Relaxed structures: amorphous Sn55In19Si18Zn8 oxide

A learned potential made each cell by melting and quenching, and DFT then relaxed it at 0 K.

A cell of the glass, with its volume free (In6O62Si6Sn19Zn3), relaxed in r2SCAN+rVV10:
96
Lattice="10.6479 0 0 0 10.6479 0 0 0 10.6479" pbc="T T T"
O 9.761 6.75 0.035
Sn 1.075 7.301 0.046
Sn 6.214 5.145 0.107
O 1.314 5.166 0.436
O 5.065 8.877 0.647
O 2.922 0.512 0.737
Sn 7.307 0.719 0.662
O 7.85 9.497 0.725
O 7.171 6.78 0.91
O 5.443 1.171 1.135
O 2.595 8.308 1.134
Si 10.397 1.475 1.53
O 3.433 2.934 1.536
O 4.566 5.761 1.507
O 0.528 2.912 1.64
Si 0.544 4.522 1.728
O 8.765 1.738 1.821
O 6.621 3.933 1.815
Sn 8.985 6.899 1.817
O 9.622 4.88 2.079
O 0.53 7.123 2.194
Sn 4.215 7.762 2.177
O 0.312 0.405 2.543
Sn 4.759 4.012 2.543
Sn 3.59 0.936 2.595
O 1.521 4.956 3.037
In 8.346 3.386 3.226
O 3.885 9.722 3.33
O 8.692 7.828 3.441
Si 1.374 6.632 3.494
O 4.864 2.169 3.612
O 5.656 7.498 3.59
O 2.887 7.221 3.716
O 2.215 1.657 3.927
O 6.96 9.912 3.964
O 7.803 5.165 4.169
Zn 1.458 3.391 4.294
O 10.115 2.895 4.446
O 4.681 4.657 4.418
Sn 0.526 0.644 4.552
O 7.267 1.828 4.624
Si 6.346 8.557 4.622
O 9.35 0.084 4.873
Si 7.801 0.304 4.931
O 0.62 6.688 4.89
O 1.324 9.567 5.002
In 9.215 6.825 5.162
Sn 3.18 9.06 5.206
Sn 6.279 5.697 5.293
Sn 5.428 2.485 5.5
O 7.194 7.531 5.627
O 5.181 9.04 5.7
O 1.303 4.308 6.007
In 3.275 4.842 6.209
O 3.586 2.771 6.319
O 6.302 4.031 6.426
O 7.384 10.293 6.406
O 3.59 0.034 6.519
O 0.793 1.593 6.457
Sn 10.103 3.473 6.479
O 4.806 6.295 6.451
O 2.731 7.721 6.65
O 9.174 5.304 6.651
O 9.807 8.227 6.683
Zn 0.895 7.498 6.982
O 5.833 1.598 7.218
O 8.597 2.374 7.172
Sn 2.507 1.391 7.496
Sn 5.447 10.338 7.503
Sn 8.557 9.305 7.734
Sn 4.014 7.017 8.183
In 6.915 3.122 8.292
O 3.249 5.192 8.264
O 9.85 10.594 8.514
O 10.433 3.62 8.555
O 0.611 6.396 8.643
O 4.735 8.818 8.559
In 9.207 5.901 8.726
O 8.003 7.655 8.722
Zn 9.444 1.946 8.927
O 6.953 9.982 8.889
O 1.799 10.546 8.905
O 4.318 0.543 9.133
O 2.532 2.584 9.135
In 1.549 4.467 9.088
O 2.581 7.828 9.392
O 7.69 4.705 9.453
O 5.495 6.621 9.558
Si 0.355 10.417 9.655
O 7.743 1.885 9.831
O 5.291 3.556 9.813
Sn 6.682 8.287 10.16
Sn 3.397 9.543 10.176
Sn 4.076 2.081 10.413
O 0.297 9.118 10.528
O 10.582 1.075 10.594

A cell of the glass, with its volume free (In8O65Si6Sn19Zn3), relaxed in r2SCAN+rVV10:
101
Lattice="10.8352 0 0 0 10.8352 0 0 0 10.8352" pbc="T T T"
Zn 0.043 9.181 0.064
O 0.81 4.824 0.337
O 6.158 3.992 0.388
In 5.123 6.424 0.399
O 3.986 8.398 0.407
O 0.881 7.494 0.538
Sn 4.372 2.779 0.6
O 9.35 10.484 0.58
Sn 5.132 9.983 0.758
Sn 8.172 3.392 0.919
O 10.127 2.472 0.967
Sn 10.253 6.189 1.131
In 8.065 8.845 1.228
Sn 1.095 3.189 1.522
O 6.686 7.211 1.518
O 1.586 9.82 1.521
Sn 2.426 7.962 1.674
O 3.067 3.851 1.909
O 3.684 6.477 2.036
O 6.635 10.293 2.096
Zn 9.726 0.919 2.262
O 1.818 1.483 2.264
O 5.074 2.232 2.333
O 3.961 10.49 2.303
Si 2.407 0.044 2.449
O 8.549 4.661 2.449
O 7.973 2.034 2.494
O 9.2 7.352 2.479
O 0.462 5.39 2.792
Sn 7.549 6.334 3.14
Sn 6.326 1.123 3.298
O 9.788 10.147 3.285
Sn 3.79 4.978 3.36
O 5.764 5.346 3.488
O 1.317 7.852 3.463
O 10.551 2.4 3.577
Si 1.01 6.313 4.043
O 2.343 10.412 4.088
In 8.671 3.419 4.175
O 7.031 7.997 4.204
O 4.494 8.68 4.39
Zn 8.248 9.567 4.419
O 2.436 5.739 4.556
O 4.89 0.51 4.708
In 0.342 9.52 4.718
O 7.519 0.459 4.83
Si 3.841 10.11 4.816
O 6.727 2.82 4.934
O 7.96 5.333 4.944
O 4.306 3.919 4.967
Si 0.321 2.314 5.093
O 1.789 2.949 5.118
O 0.092 6.422 5.349
Si 5.796 8.135 5.26
Sn 6.116 4.755 5.497
O 9.437 8.831 5.681
O 0.314 0.848 5.81
O 10.031 3.269 5.831
O 5.406 6.727 5.989
O 6.248 9.298 6.288
Sn 6.428 1.208 6.367
Sn 3.186 3.248 6.447
O 3.412 9.897 6.369
O 4.573 1.92 6.873
O 0.833 9.383 6.855
In 0.942 6.156 7.167
O 5.438 4.49 7.34
O 7.593 2.295 7.552
O 2.757 4.835 7.56
O 2.561 7.484 7.581
Sn 9.705 8.795 7.609
Si 3.173 8.98 7.706
Sn 0.927 0.37 7.758
In 9.529 3.357 7.819
O 2.256 1.911 7.89
O 7.857 7.832 7.978
In 4.486 6.26 8.058
O 8.315 10.35 8.133
O 5.762 0.271 8.168
O 8.14 4.779 8.212
O 10.268 7.027 8.325
Sn 6.506 9.251 8.325
O 0.399 4.479 8.381
O 4.622 8.467 8.357
O 10.389 1.646 8.627
Sn 3.998 1.096 8.701
O 2.676 10.244 8.7
In 6.516 3.606 8.938
O 10.676 10.007 9.144
Sn 8.356 6.414 9.306
O 4.557 2.937 9.391
O 6.246 6.297 9.48
Sn 2.013 4.397 9.563
Sn 9.031 0.592 9.668
O 3.553 5.641 9.951
O 7.854 2.141 10.194
O 6.641 9.431 10.366
O 2.314 2.72 10.647
O 4.38 0.761 10.69
O 9.199 7.699 10.669
O 8.934 5.088 10.8

A cell of the glass, with its volume free (In6O66Si7Sn20Zn3), relaxed in r2SCAN+rVV10:
102
Lattice="10.8849 0 0 0 10.8849 0 0 0 10.8849" pbc="T T T"
Zn 4.226 9.596 0.067
O 0.028 1.353 0.464
Sn 3.382 3.62 0.673
Sn 7.364 9.634 0.67
Sn 1.438 9.331 0.803
Si 6.448 3.808 0.927
O 5.137 2.831 1.05
O 6.095 5.369 1.045
O 0.859 4.218 1.237
O 3.188 5.545 1.164
Sn 4.789 6.807 1.267
O 10.087 6.806 1.395
Sn 1.259 6.178 1.49
O 6.044 8.366 1.653
O 3.449 9.889 1.773
O 6.367 0.123 1.881
Si 10.648 0.83 1.99
O 8.676 8.944 2.009
O 9.096 0.747 2.22
O 7.361 3.518 2.258
O 0.525 10.285 2.289
O 1.754 7.923 2.366
O 2.927 3.106 2.629
Si 9.2 7.526 2.572
O 7.822 6.701 2.954
In 7.526 1.534 3.087
O 0.588 1.664 3.114
Sn 4.696 10.731 3.074
Sn 1.057 3.594 3.291
O 4.703 6.86 3.257
O 1.43 5.598 3.455
O 10.041 3.783 3.753
In 7.015 4.927 3.834
Sn 6.388 7.989 3.808
O 10.149 7.553 3.896
O 5.608 1.57 3.957
O 3.196 0.69 4.132
Zn 1.359 0.108 4.219
O 4.897 4.285 4.254
Sn 1.246 7.448 4.328
Sn 3.84 2.565 4.429
O 5.34 9.511 4.469
O 7.77 3.146 4.845
O 7.964 0.667 5.101
Si 9.277 3.851 5.149
O 7.845 8.498 5.107
O 1.643 9.257 5.143
O 1.948 3.228 5.156
Sn 4.39 5.928 5.228
O 6.277 6.443 5.209
O 8.698 5.338 5.296
O 2.96 7.211 5.424
O 0.574 0.728 6.032
O 0.462 6.42 6.032
Sn 6.706 1.93 6.105
In 9.264 7.142 6.052
O 9.995 9.275 6.06
O 4.783 2.379 6.247
O 9.941 3.185 6.445
Sn 8.107 10.018 6.374
Sn 0.928 2.65 6.914
Sn 2.66 8.802 6.894
Si 0.011 10.349 6.944
O 4.344 5.2 7.137
O 6.746 0.336 7.347
Si 0.826 6.141 7.628
O 4.433 8.101 7.565
O 3.52 10.579 7.599
O 2.755 2.564 7.719
O 6.751 3.272 7.693
O 7.233 8.68 7.775
O 1.072 9.534 7.828
O 9.539 10.812 7.828
O 8.191 6.218 7.868
O 0.843 4.546 8.02
O 2.236 6.884 8.039
Sn 4.635 3.371 8.051
In 5.412 9.87 8.135
O 10.56 7.123 8.244
O 0.748 1.277 8.604
Si 7.376 7.342 8.714
Sn 4.114 6.475 8.817
In 8.312 4.242 8.876
Sn 2.726 1.001 9.047
O 4.744 1.664 9.232
O 9.53 2.563 9.291
O 6.059 6.626 9.255
Sn 9.953 0.562 9.728
O 4.088 4.567 9.659
Zn 6.514 1.411 10.045
O 9.804 5.237 10.091
O 8.173 7.918 10.085
In 0.231 3.494 10.233
Sn 10.119 7.325 10.184
O 5.855 10.014 10.154
O 2.519 10.301 10.267
O 8.091 0.285 10.436
O 2.217 2.554 10.418
O 7.115 3.34 10.417
O 3.957 7.637 10.539
O 10.552 9.504 10.507
O 1.213 7.383 10.743

A cell of the glass, with its volume free (In6O62Si6Sn19Zn3), relaxed in r2SCAN+rVV10:
96
Lattice="10.6652 0 0 0 10.6652 0 0 0 10.6652" pbc="T T T"
O 5.73 1.178 0.038
Sn 8.573 3.471 0.027
Sn 9.633 6.526 0.009
O 3.553 9.704 0.017
O 7.611 6.997 0.34
O 6.477 3.981 0.411
In 0.327 0.784 0.799
Sn 2.054 8.403 0.801
Sn 5.262 9.94 0.85
O 7.191 9.813 0.932
Sn 6.015 6.008 1.107
O 8.167 1.853 1.166
O 9.298 4.955 1.246
O 0.225 7.564 1.174
O 4.174 2.77 1.252
O 1.975 3.837 1.533
O 4.211 5.435 1.601
O 5.446 8.021 1.886
In 6.169 2.335 1.959
O 1.191 9.903 1.972
Si 3.643 4.059 2.259
O 2.738 7.644 2.519
O 10.545 1.854 2.69
In 7.451 8.738 2.676
O 9.134 10.086 2.688
O 4.401 10.417 2.695
O 6.96 5.686 2.827
O 9.016 7.41 2.903
Sn 10.586 8.778 3.128
O 6.766 0.797 3.192
O 2.616 1.721 3.248
Sn 9.02 5.407 3.222
Sn 8.707 1.347 3.266
O 5.098 3.557 3.299
Sn 1.206 3.143 3.476
O 8.074 3.356 3.489
O 0.181 4.864 3.637
O 2.824 4.494 3.681
Sn 4.151 8.395 3.679
Zn 1.815 6.183 3.848
Si 3.566 0.634 3.875
Sn 6.515 4.387 4.424
O 6.052 8.739 4.414
O 0.739 7.61 4.452
O 2.977 9.95 4.586
Zn 6.387 0.138 4.999
O 4.623 1.248 4.994
O 10.635 9.963 5.045
O 8.159 5.583 5.081
O 8.385 0.63 5.183
O 5.507 5.93 5.233
O 3.291 7.456 5.25
O 8.436 8.577 5.306
O 1.074 2.71 5.463
Sn 7.025 7.218 5.721
Si 9.173 9.972 5.76
In 1.704 8.926 5.915
O 6.638 3.228 6.128
O 1.573 5.269 6.132
Zn 3.798 5.764 6.087
O 3.5 3.594 6.357
Si 1.851 3.651 6.488
Sn 4.91 2.222 6.796
O 6.018 0.427 7.009
O 6.17 8.373 7.157
O 9.056 10.045 7.369
O 7.205 6.098 7.466
O 0.722 7.823 7.48
O 1.306 10.444 7.523
O 3.917 9.601 7.842
Si 5.514 9.729 7.779
Sn 7.394 4.138 7.896
Sn 1.257 6.016 7.97
O 3.305 6.18 7.977
O 1.368 3.702 8.067
O 5.499 3.649 8.319
O 3.934 1.646 8.521
Sn 10.458 9.399 8.585
Sn 2.674 0.047 8.997
O 7.878 2.439 8.999
In 7.118 7.548 9.018
O 9.267 7.826 9.173
O 8.614 4.954 9.308
O 6.26 9.618 9.262
Si 3.749 6.027 9.553
O 3.388 4.409 9.847
O 0.548 5.476 9.755
O 5.312 6.387 9.819
O 1.3 9.424 9.896
In 7.725 0.503 10
Sn 4.789 2.87 10.01
O 9.682 10.632 10.025
Sn 1.483 3.563 10.208
O 2 1.523 10.27
O 2.703 6.964 10.277
O 10.413 2.72 10.574

A cell of the glass, with its volume free (In8O66Si6Sn20Zn2), relaxed in r2SCAN+rVV10:
102
Lattice="10.8921 0 0 0 10.8921 0 0 0 10.8921" pbc="T T T"
Sn 8.143 2.681 0.035
In 3.938 4.817 0.438
O 2.033 2.101 0.501
Sn 6.38 7.124 0.536
Sn 10.794 9.208 0.692
O 3.436 10.541 0.746
O 2.652 6.476 0.77
Si 2.07 0.508 0.939
In 0.179 3.262 0.862
Zn 3.183 8.392 0.906
O 9.598 1.696 1.095
O 7.481 10.22 1.105
O 5.093 8.531 1.23
O 0.078 5.36 1.266
Sn 5.402 10.54 1.278
O 6.987 1.886 1.535
O 5.669 5.442 1.486
O 4.385 3.068 1.654
Sn 9.029 5.894 1.661
O 8.148 4.126 1.815
O 10.151 7.619 1.766
O 1.54 8.736 1.916
Zn 1.225 6.636 2.32
O 7.601 7.336 2.291
O 9.928 10.088 2.309
Sn 8.46 0.595 2.433
Sn 6.191 3.662 2.364
O 1.812 0.596 2.541
In 2.698 2.624 2.893
O 2.647 4.699 2.942
O 5.582 0.441 3.024
O 0.478 2.961 3.002
Sn 9.072 8.413 3.349
In 1.573 9.613 3.745
O 9.39 6.374 3.898
O 9.091 1.666 4.009
O 2.022 7.036 4.046
O 3.665 9.448 4.048
O 8.033 9.909 4.133
Si 2.88 5.619 4.249
Si 10.409 2.657 4.266
O 6.183 3.432 4.269
O 4.475 6.112 4.267
O 3.388 1.677 4.591
O 9.445 3.94 4.665
O 10.616 8.702 4.651
Sn 4.79 0.17 4.806
Sn 4.455 7.887 5.045
Si 9.252 5.454 5.225
O 5.809 9.226 5.436
In 7.556 2.635 5.491
O 1.278 10.584 5.522
O 6.531 0.841 5.627
O 0.343 2.221 5.578
O 2.323 5.011 5.626
O 7.68 5.454 5.747
Sn 2.139 1.385 6.151
Sn 7.486 10.008 6.19
O 10.299 5.692 6.446
O 9.172 0.226 6.457
Sn 10.602 9.598 6.46
O 3.817 0.081 6.619
O 3.325 7.72 6.62
In 1.453 6.549 6.664
Si 6.812 5.656 7.128
O 5.811 6.93 7.062
O 8.687 2.96 7.239
O 8.804 8.593 7.163
O 2.711 2.828 7.288
O 5.948 4.355 7.545
O 0.848 8.367 7.488
O 0.369 0.056 7.949
Sn 9.827 1.448 7.946
O 6.642 10.25 8.01
O 5.557 1.911 8.095
O 7.998 5.847 8.224
In 9.765 4.503 8.299
Sn 4.746 0.14 8.443
Sn 4.255 7.259 8.378
O 0.273 2.792 8.564
O 2.484 6.244 8.58
Si 5.584 3.333 8.796
In 1.795 9.746 8.928
O 3.872 9.148 8.983
O 2.895 0.74 9.131
O 10.466 6.329 9.113
Sn 8.759 7.503 9.074
Sn 2.295 2.699 9.196
O 8.529 1.115 9.499
O 4.128 3.635 9.536
O 6.953 8.328 9.765
Sn 7.568 10.262 9.884
O 6.642 3.552 10.001
O 4.994 6.408 10.025
O 9.432 9.233 10.006
Sn 1.258 6.228 10.191
O 5.737 0.211 10.279
O 9.571 3.874 10.313
O 1.187 8.247 10.303
O 1.688 4.269 10.374
O 8.211 6.398 10.793
O 0.917 10.769 10.86

A cell of the glass, with its volume free (In6O64Si7Sn19Zn3), relaxed in r2SCAN+rVV10:
99
Lattice="10.7631 0 0 0 10.7631 0 0 0 10.7631" pbc="T T T"
O 0.878 0.735 0.07
O 8.094 10.447 0.193
Sn 5.263 6.166 0.289
Si 6.735 0.523 0.423
Sn 10.397 2.419 0.409
Si 8.79 8.984 0.404
O 10.411 9.137 0.369
Sn 3.005 3.607 0.505
O 8.837 3.668 0.456
O 3.009 10.146 0.451
Si 4.333 9.37 0.986
O 5.589 10.382 1.098
O 3.439 5.899 1.243
O 6.806 1.862 1.327
O 1.889 7.938 1.449
Sn 1.14 9.928 1.414
O 0.999 3.59 1.492
O 10.103 6.357 1.652
O 8.266 8.386 1.846
O 5.97 4.345 1.901
O 6.102 6.902 2.091
O 10.336 1.369 2.17
O 3.447 2.702 2.215
O 4.345 8.745 2.526
In 5.459 2.527 2.836
O 2.142 0.112 2.905
Sn 0.008 5.074 2.932
Sn 3.121 7.037 2.948
Zn 9.749 7.807 2.995
O 7.53 10.491 3.142
In 1.57 2.174 3.16
Sn 6.575 8.655 3.157
O 10.653 9.559 3.192
O 8.596 4.669 3.467
Sn 6.648 5.408 3.455
O 1.817 5.652 3.573
Sn 9.384 0.418 3.674
O 0.183 3.516 4.149
O 4.489 6.127 4.281
O 5.076 1.193 4.381
O 8.257 1.944 4.356
O 10.213 6.525 4.369
O 2.198 8.138 4.37
O 6.025 3.734 4.512
O 7.185 7.08 4.451
Sn 1.558 10.008 4.67
O 0.445 0.976 4.896
Zn 6.913 0.386 5.039
O 6.138 9.334 5.041
O 2.69 2.309 5.063
Sn 9.102 3.555 5.069
Si 3.85 1.202 5.441
Sn 0.976 6.898 5.544
O 8.942 10.433 5.516
O 3.212 10.511 5.651
Si 4.136 6.09 5.9
O 0.374 8.916 5.951
O 7.775 4.454 6.315
O 2.606 6.186 6.331
Sn 6.785 7.95 6.402
Sn 1.155 2.262 6.512
Sn 6.008 3.234 6.471
O 4.766 7.452 6.554
O 8.749 8.078 6.589
Si 9.634 9.424 6.551
O 10.219 3.303 6.717
O 4.651 4.737 6.703
O 6.933 1.412 6.776
O 4.447 1.802 6.891
O 0.174 6.405 7.318
O 1.938 3.837 7.477
O 1.484 0.71 7.637
O 6.882 6.445 7.719
Si 7.63 5.059 7.894
O 6.167 9.266 7.904
Sn 5.693 0.42 8.025
O 9.929 9.867 8.067
O 6.661 3.788 8.388
Sn 0.294 4.651 8.405
Zn 3.572 4.564 8.456
In 4.159 8.319 8.454
O 9.028 5.048 8.69
O 3.956 10.403 8.676
In 10.521 8.064 8.807
O 1.962 8.344 9.164
O 3.955 6.418 9.295
Sn 2.319 0.581 9.408
O 0.134 2.891 9.354
O 6.341 1.196 9.74
O 3.261 2.19 9.909
O 2.082 4.792 9.929
O 0.191 6.307 9.898
O 8.6 7.891 9.99
O 4.747 4.201 10.381
O 7.004 5.592 10.375
Sn 2.131 6.786 10.459
In 6.765 3.464 10.614
In 8.998 5.868 10.745
O 4.792 8.214 10.708
